Relaxed structures: Fm-3m LiF(100) on Ibam SiS2(010)

4 cells of LiF(100) on 1 of SiS2(010), with [01-1] along [001]; the film is strained by −0.5% and −1.5% in the plane and +0.9% along its normal. The learned potential PET-MAD placed the film on the substrate, for up to three pairs of terminations. DFT then relaxed up to 6 Å on each side of the interface, with the rest of the substrate held and the rest of the film rigid, and the same atoms of each slab alone.

The interface (36 F, 36 Li, 16 S and 8 Si atoms), relaxed in r2SCAN+rVV10:
96
Lattice="5.5245 0 0 0 5.5796 0 0 0 50.4" pbc="T T F"
S 2.76 1.646 7.404
S 5.522 3.941 7.408
Si 1.379 2.792 8.558
Si 4.141 2.793 8.558
S 5.522 1.631 9.694
S 2.759 3.947 9.7
S 2.762 1.167 12.268
S 0 4.412 12.268
Si 1.381 0 13.396
Si 4.143 0 13.396
S 0 1.167 14.525
S 2.762 4.412 14.525
S 2.762 1.623 17.015
S 0 3.957 17.015
Si 1.381 2.79 18.143
Si 4.143 2.79 18.143
S 0 1.623 19.271
S 2.762 3.957 19.271
S 2.758 1.165 21.79
S 5.521 4.403 21.787
Si 1.377 5.572 22.918
Si 4.139 5.572 22.918
S 5.52 1.132 24.073
S 2.758 4.429 24.071
F 1.384 1.349 26.937
F 4.128 1.349 26.937
F 1.366 4.129 26.934
F 4.146 4.129 26.934
Li 2.756 2.74 26.995
Li 5.518 2.738 26.994
Li 2.756 5.524 26.963
Li 5.518 5.534 26.965
Li 1.376 1.341 28.939
Li 4.135 1.342 28.939
Li 1.372 4.136 28.939
Li 4.138 4.137 28.939
F 2.756 2.741 28.957
F 5.518 2.738 28.957
F 2.756 5.527 28.951
F 5.518 5.53 28.951
F 1.374 1.344 30.955
F 4.136 1.344 30.955
Li 2.755 2.74 30.95
Li 5.517 2.739 30.95
F 1.373 4.135 30.955
F 4.137 4.135 30.955
Li 2.755 5.528 30.951
Li 5.517 5.529 30.951
Li 1.374 1.344 32.956
Li 4.136 1.344 32.956
F 2.755 2.739 32.956
F 5.517 2.739 32.956
Li 1.374 4.134 32.956
Li 4.136 4.134 32.956
F 2.755 5.529 32.956
F 5.517 5.529 32.956
F 1.374 1.344 34.958
F 4.136 1.344 34.958
Li 2.755 2.739 34.958
Li 5.517 2.739 34.958
F 1.374 4.134 34.958
F 4.136 4.134 34.958
Li 2.755 5.529 34.958
Li 5.517 5.529 34.958
Li 1.374 1.344 36.959
Li 4.136 1.344 36.959
F 2.755 2.739 36.959
F 5.517 2.739 36.959
Li 1.374 4.134 36.959
Li 4.136 4.134 36.959
F 2.755 5.529 36.959
F 5.517 5.529 36.959
F 1.374 1.344 38.96
F 4.136 1.344 38.96
Li 2.755 2.739 38.96
Li 5.517 2.739 38.96
F 1.374 4.134 38.96
F 4.136 4.134 38.96
Li 2.755 5.529 38.96
Li 5.517 5.529 38.96
Li 1.377 1.345 40.974
Li 4.14 1.345 40.974
F 2.758 2.739 40.964
F 5.52 2.739 40.964
Li 1.377 4.135 40.974
Li 4.14 4.135 40.974
F 2.758 5.529 40.964
F 5.52 5.529 40.964
Li 2.757 2.737 42.921
Li 5.519 2.737 42.921
Li 2.757 5.527 42.921
Li 5.519 5.527 42.921
F 1.378 1.344 43.004
F 4.141 1.344 43.004
F 1.378 4.134 43.004
F 4.141 4.134 43.004

The strained slab of Fm-3m LiF(100) alone (36 F and 36 Li atoms), relaxed in r2SCAN+rVV10:
72
Lattice="5.5245 0 0 0 5.5796 0 0 0 30.24" pbc="T T F"
F 1.374 1.344 7.088
F 4.137 1.344 7.088
Li 2.755 2.737 7.148
Li 5.517 2.737 7.148
F 1.374 4.133 7.088
F 4.137 4.133 7.088
Li 2.755 5.527 7.148
Li 5.517 5.527 7.148
Li 1.373 1.343 9.103
Li 4.135 1.343 9.103
F 2.755 2.739 9.116
F 5.517 2.739 9.116
Li 1.373 4.133 9.103
Li 4.135 4.133 9.103
F 2.755 5.528 9.116
F 5.517 5.528 9.116
F 1.373 1.344 11.115
F 4.135 1.344 11.115
Li 2.752 2.739 11.116
Li 5.515 2.739 11.116
F 1.373 4.134 11.115
F 4.135 4.134 11.115
Li 2.752 5.529 11.116
Li 5.515 5.529 11.116
Li 1.371 1.345 13.12
Li 4.134 1.345 13.12
F 2.753 2.74 13.12
F 5.515 2.74 13.12
Li 1.371 4.135 13.12
Li 4.134 4.135 13.12
F 2.753 5.53 13.12
F 5.515 5.53 13.12
F 1.371 1.345 15.121
F 4.134 1.345 15.121
Li 2.753 2.74 15.121
Li 5.515 2.74 15.121
F 1.371 4.135 15.121
F 4.134 4.135 15.121
Li 2.753 5.53 15.121
Li 5.515 5.53 15.121
Li 1.371 1.345 17.123
Li 4.134 1.345 17.123
F 2.753 2.74 17.123
F 5.515 2.74 17.123
Li 1.371 4.135 17.123
Li 4.134 4.135 17.123
F 2.753 5.53 17.123
F 5.515 5.53 17.123
F 1.371 1.345 19.124
F 4.134 1.345 19.124
Li 2.753 2.74 19.124
Li 5.515 2.74 19.124
F 1.371 4.135 19.124
F 4.134 4.135 19.124
Li 2.753 5.53 19.124
Li 5.515 5.53 19.124
Li 1.375 1.346 21.138
Li 4.138 1.346 21.138
F 2.756 2.739 21.128
F 5.518 2.739 21.128
Li 1.375 4.136 21.138
Li 4.138 4.136 21.138
F 2.756 5.529 21.128
F 5.518 5.529 21.128
Li 2.755 2.738 23.085
Li 5.517 2.738 23.085
Li 2.755 5.528 23.085
Li 5.517 5.528 23.085
F 1.376 1.345 23.168
F 4.138 1.345 23.168
F 1.376 4.134 23.168
F 4.138 4.134 23.168
